Relaxed structures from a DFT study of gaseous EtC≡CEt; name: 3-hexyne

They can include metastable forms and fragments. An ion may have rearranged or come apart. Learned potentials proposed many of the starting structures.

The neutral form of the molecule with SMILES CCC#CCC (6 C and 10 H atoms, singlet), relaxed in ωB97X-D3(BJ):
16
pbc="F F F"
C 2.652 -0.024 0.723
C 1.778 1.204 0.44
C 0.383 0.855 0.126
C -0.76 0.548 -0.128
C -2.141 0.151 -0.442
C -2.283 -1.35 -0.721
H 2.26 -0.595 1.579
H 3.686 0.278 0.953
H 2.674 -0.697 -0.148
H 2.201 1.78 -0.4
H 1.789 1.881 1.311
H -2.796 0.44 0.397
H -2.49 0.729 -1.315
H -1.657 -1.65 -1.576
H -3.329 -1.607 -0.951
H -1.966 -1.942 0.152

The cation of the molecule with SMILES CCC#CCC (6 C and 10 H atoms, charge +1, doublet), relaxed in ωB97X-D3(BJ):
16
pbc="F F F"
C -2.654 0.996 -0.302
C -1.969 -0.257 -0.852
C -0.593 -0.448 -0.491
C 0.607 -0.626 -0.182
C 1.982 -0.844 0.165
C 2.64 0.213 1.053
H -2.654 0.995 0.797
H -3.696 1.019 -0.649
H -2.151 1.908 -0.656
H -2.486 -1.197 -0.556
H -2 -0.316 -1.963
H 2.516 -0.995 -0.8
H 2.017 -1.865 0.609
H 3.683 -0.075 1.244
H 2.637 1.197 0.563
H 2.121 0.296 2.019

The neutral form of the molecule with SMILES [CH2]C#CCC (5 C and 7 H atoms, doublet), relaxed in ωB97X-D3(BJ):
12
pbc="F F F"
C 2.694 0.079 -1.152
C 1.387 -0.107 -0.775
C 0.225 -0.274 -0.443
C -1.164 -0.461 -0.027
C -1.539 0.39 1.192
H 3.097 -0.433 -2.017
H 3.343 0.739 -0.591
H -1.328 -1.522 0.192
H -1.822 -0.219 -0.869
H -2.581 0.22 1.469
H -1.406 1.451 0.975
H -0.907 0.137 2.046

The cation of the molecule with SMILES [CH2]C#CCC (5 C and 7 H atoms, charge +1, singlet), relaxed in ωB97X-D3(BJ):
12
pbc="F F F"
C 2.749 -0.037 0.964
C 1.453 -0.135 0.677
C 0.25 -0.23 0.413
C -1.144 -0.335 0.117
C -1.621 0.398 -1.139
H 3.406 0.588 0.362
H 3.175 -0.579 1.806
H -1.649 0.017 1.034
H -1.374 -1.413 0.106
H -1.416 1.467 -1.067
H -1.131 0.002 -2.028
H -2.697 0.259 -1.245

The anion of the molecule with SMILES [CH2]C#CCC (5 C and 7 H atoms, charge -1, singlet), relaxed in ωB97X-D3(BJ):
12
pbc="F F F"
C 2.353 0.162 -1.627
C 1.438 -0.133 -0.679
C 0.627 -0.423 0.255
C -0.872 -0.381 0.166
C -1.529 0.243 1.403
H 2.749 -0.602 -2.292
H 2.764 1.164 -1.726
H -1.249 -1.409 0.068
H -1.228 0.164 -0.729
H -2.625 0.237 1.332
H -1.198 1.279 1.526
H -1.229 -0.303 2.303

The neutral form of the molecule with SMILES C[CH]C#CCC (6 C and 9 H atoms, doublet), relaxed in ωB97X-D3(BJ):
15
pbc="F F F"
C 3.068 0.165 0.38
C 1.986 0.665 -0.529
C 0.634 0.555 -0.245
C -0.562 0.458 0.021
C -1.993 0.302 0.309
C -2.593 -0.977 -0.294
H 2.649 -0.287 1.29
H 3.746 0.984 0.681
H 3.694 -0.593 -0.125
H 2.277 1.144 -1.472
H -2.14 0.305 1.402
H -2.533 1.184 -0.077
H -2.482 -0.983 -1.389
H -3.665 -1.051 -0.054
H -2.087 -1.871 0.102

The cation of the molecule with SMILES C[CH]C#CCC (6 C and 9 H atoms, charge +1, singlet), relaxed in ωB97X-D3(BJ):
15
pbc="F F F"
C 2.896 0.602 0.481
C 1.666 1.384 0.315
C 0.428 0.867 0.103
C -0.705 0.414 -0.09
C -2.029 -0.112 -0.314
C -2.138 -1.637 -0.409
H 2.743 -0.483 0.426
H 3.361 0.891 1.443
H 3.621 0.939 -0.286
H 1.743 2.482 0.363
H -2.655 0.31 0.498
H -2.404 0.4 -1.223
H -1.54 -2.025 -1.247
H -3.187 -1.915 -0.578
H -1.799 -2.116 0.52

The anion of the molecule with SMILES C[CH]C#CCC (6 C and 9 H atoms, charge -1, singlet), relaxed in ωB97X-D3(BJ):
15
pbc="F F F"
C 2.894 0.253 0.59
C 1.956 0.737 -0.496
C 0.715 0.238 -0.697
C -0.434 -0.298 -0.911
C -1.733 0.195 -0.324
C -2.661 -0.934 0.142
H 2.399 -0.524 1.198
H 3.212 1.056 1.287
H 3.828 -0.197 0.189
H 2.35 1.498 -1.188
H -1.583 0.899 0.528
H -2.272 0.775 -1.099
H -2.876 -1.621 -0.694
H -3.619 -0.548 0.541
H -2.177 -1.53 0.935

The neutral form of the molecule with SMILES [C]#CCC (4 C and 5 H atoms, doublet), relaxed in ωB97X-D3(BJ):
9
pbc="F F F"
C 2.42 -1.089 -0.155
C 1.493 -0.328 -0.051
C 0.318 0.546 0.071
C -0.998 -0.231 -0.026
H 0.369 1.305 -0.715
H 0.378 1.075 1.026
H -1.071 -0.747 -0.985
H -1.063 -0.979 0.767
H -1.847 0.449 0.069

The cation of the molecule with SMILES [C]#CCC (4 C and 5 H atoms, charge +1, singlet), relaxed in ωB97X-D3(BJ):
9
pbc="F F F"
C 2.032 0.469 -1.003
C 1.44 -0.07 0.066
C 0.146 0.198 -0.39
C -1.092 -0.14 0.322
H 0.029 0.702 -1.359
H 1.743 -0.554 0.987
H -1.706 -0.758 -0.348
H -0.925 -0.636 1.275
H -1.667 0.788 0.451

The anion of the molecule with SMILES [C]#CCC (4 C and 5 H atoms, charge -1, singlet), relaxed in ωB97X-D3(BJ):
9
pbc="F F F"
C 2.464 -1.118 -0.164
C 1.502 -0.347 -0.066
C 0.332 0.539 0.047
C -1.003 -0.219 -0.001
H 0.333 1.289 -0.758
H 0.369 1.113 0.985
H -1.087 -0.771 -0.941
H -1.05 -0.948 0.812
H -1.861 0.463 0.085

The neutral form of the molecule with SMILES [CH2]CC#CCC (6 C and 9 H atoms, doublet), relaxed in ωB97X-D3(BJ):
15
pbc="F F F"
C 2.772 -0.964 -0.056
C 2.052 -0.301 1.077
C 0.66 0.064 0.772
C -0.484 0.361 0.513
C -1.872 0.711 0.171
C -2.262 0.285 -1.249
H 2.311 -1.053 -1.042
H 3.794 -1.325 0.091
H 2.599 0.611 1.394
H 2.067 -0.955 1.971
H -2.549 0.24 0.904
H -2.005 1.8 0.287
H -2.163 -0.805 -1.372
H -3.306 0.564 -1.466
H -1.614 0.769 -1.995

The anion of the molecule with SMILES [CH2]CC#CCC (6 C and 9 H atoms, charge -1, singlet), relaxed in ωB97X-D3(BJ):
15
pbc="F F F"
C 2.804 -1 0.614
C 1.759 -0.423 1.586
C 0.449 0 1.018
C -0.606 0.332 0.504
C -1.833 0.695 -0.225
C -1.748 0.382 -1.725
H 3.013 -0.242 -0.175
H 2.361 -1.881 0.097
H 2.169 0.46 2.115
H 1.53 -1.155 2.386
H -2.699 0.162 0.21
H -2.045 1.771 -0.088
H -1.567 -0.692 -1.885
H -2.68 0.664 -2.247
H -0.909 0.926 -2.185
